Relaxed crystal structures

Na4EuSi2S6 (C2/m), relaxed in PBE:
{"group": "C2/m", "cell": {"a": 6.78, "b": 11.912, "c": 7.62, "beta": 105.73}, "sites": [["Eu", "2d", 0, 0.5, 0.5], ["Na", "4g", 0, 0.3347, 0], ["Na", "4h", 0, 0.1726, 0.5], ["Si", "4i", 0.0462, 0, 0.1597], ["S", "4i", 0.7711, 0, 0.2485], ["S", "8j", 0.2262, 0.1503, 0.2463]]}

Na4EuSi2Te6 (C2/m), relaxed in PBE:
{"group": "C2/m", "cell": {"a": 7.647, "b": 13.504, "c": 8.403, "beta": 106.74}, "sites": [["Eu", "2d", 0, 0.5, 0.5], ["Na", "4g", 0, 0.3333, 0], ["Na", "4h", 0, 0.1584, 0.5], ["Si", "4i", 0.0462, 0, 0.1482], ["Te", "4i", 0.7547, 0, 0.2354], ["Te", "8j", 0.2322, 0.1563, 0.2437]]}

Na4EuSi2Se6 (C2), relaxed in PBE:
{"group": "C2", "cell": {"a": 7.142, "b": 12.336, "c": 8.022, "beta": 107.38}, "sites": [["Eu", "2a", 0, 0.333, 0], ["Na", "2a", 0, 0.6657, 0], ["Na", "2b", 0, 0.5003, 0.5], ["Na", "2b", 0, 0.1688, 0.5], ["Na", "2b", 0, 0.8287, 0.5], ["Si", "4c", 0.0499, -0.0008, 0.1532], ["Se", "4c", 0.7732, 0.998, 0.2439], ["Se", "4c", 0.233, 0.1542, 0.2463], ["Se", "4c", 0.2374, 0.8458, 0.2456]]}

Ba6EuTe7 (R-3), relaxed in PBE:
{"group": "R-3", "cell": {"a": 13.087, "c": 12.122}, "sites": [["Eu", "3a", 0, 0, 0], ["Ba", "18f", 0.4272, 0.1407, -0.0005], ["Te", "3b", 0, 0, 0.5], ["Te", "18f", 0.7697, 0.8159, 0.1621]]}

Cs6EuTe4 (P-43m), relaxed in PBE:
{"group": "P-43m", "cell": {"a": 8.906}, "sites": [["Eu", "1a", 0, 0, 0], ["Cs", "3d", 0.5, 0, 0], ["Cs", "3c", 0, 0.5, 0.5], ["Te", "4e", 0.2144, 0.2144, 0.2144]]}

Cs4EuSi2Te6 (C2), relaxed in PBE:
{"group": "C2", "cell": {"a": 8.376, "b": 14.427, "c": 9.892, "beta": 106.9}, "sites": [["Eu", "2a", 0, 0.333, 0], ["Cs", "2a", 0, 0.6639, 0], ["Cs", "2b", 0, 0.5148, 0.5], ["Cs", "2b", 0, 0.1677, 0.5], ["Cs", "2b", 0, 0.8116, 0.5], ["Si", "4c", 0.0437, -0.0034, 0.1266], ["Te", "4c", 0.7859, 0.9743, 0.2125], ["Te", "4c", 0.1814, 0.1542, 0.2039], ["Te", "4c", 0.2521, 0.8641, 0.2117]]}

K4EuSi2Te6 (R3), relaxed in PBE:
{"group": "R3", "cell": {"a": 7.96, "c": 26.886}, "sites": [["Eu", "3a", 0, 0, 0.3333], ["K", "3a", 0, 0, 0.6693], ["K", "3a", 0, 0, 0.1744], ["K", "3a", 0, 0, 0.5087], ["K", "3a", 0, 0, 0.8209], ["Si", "3a", 0, 0, 0.0455], ["Si", "3a", 0, 0, 0.9567], ["Te", "9b", 0.2816, 0.3213, 0.0764], ["Te", "9b", 0.0217, 0.3123, 0.926]]}

Rb4EuSi2Te6 (R3), relaxed in PBE:
{"group": "R3", "cell": {"a": 8.106, "c": 27.767}, "sites": [["Eu", "3a", 0, 0, 0.3333], ["Rb", "3a", 0, 0, 0.6698], ["Rb", "3a", 0, 0, 0.1741], ["Rb", "3a", 0, 0, 0.5112], ["Rb", "3a", 0, 0, 0.8196], ["Si", "3a", 0, 0, 0.0445], ["Si", "3a", 0, 0, 0.9583], ["Te", "9b", 0.2677, 0.3221, 0.0744], ["Te", "9b", 0.0341, 0.3119, 0.9282]]}

Cs4EuAl2Te6 (C2/m), relaxed in PBE:
{"group": "C2/m", "cell": {"a": 9.594, "b": 15.032, "c": 8.962, "beta": 99.69}, "sites": [["Eu", "2a", 0, 0, 0], ["Cs", "4g", 0, 0.3373, 0], ["Cs", "4h", 0, 0.2575, 0.5], ["Al", "4i", 0.8832, 0, 0.6288], ["Te", "4i", 0.1738, 0, 0.6717], ["Te", "8j", 0.8057, 0.139, 0.7744]]}

Cs4EuSi2Te6 (P1), relaxed in PBE:
{"group": "P1", "cell": {"a": 8.323, "b": 8.234, "c": 10.02, "alpha": 99.29, "beta": 97.81, "gamma": 119.83}, "sites": [["Eu", "1a", 0.3333, 0.6667, 0], ["Cs", "1a", 0.6602, 0.331, 0.0111], ["Cs", "1a", 0.205, 0.1909, 0.5336], ["Cs", "1a", 0.5031, 0.865, 0.5194], ["Cs", "1a", 0.8109, 0.4963, 0.4555], ["Si", "1a", 0.0423, 0.045, 0.1302], ["Si", "1a", 0.9551, 0.9551, 0.8794], ["Te", "1a", 0.3235, 0.3983, 0.2181], ["Te", "1a", 0.7564, 0.0087, 0.2209], ["Te", "1a", 0.1368, 0.8196, 0.2136], ["Te", "1a", 0.9667, 0.2408, 0.8025], ["Te", "1a", 0.6164, 0.6553, 0.7932], ["Te", "1a", 0.1844, 0.8692, 0.789]]}
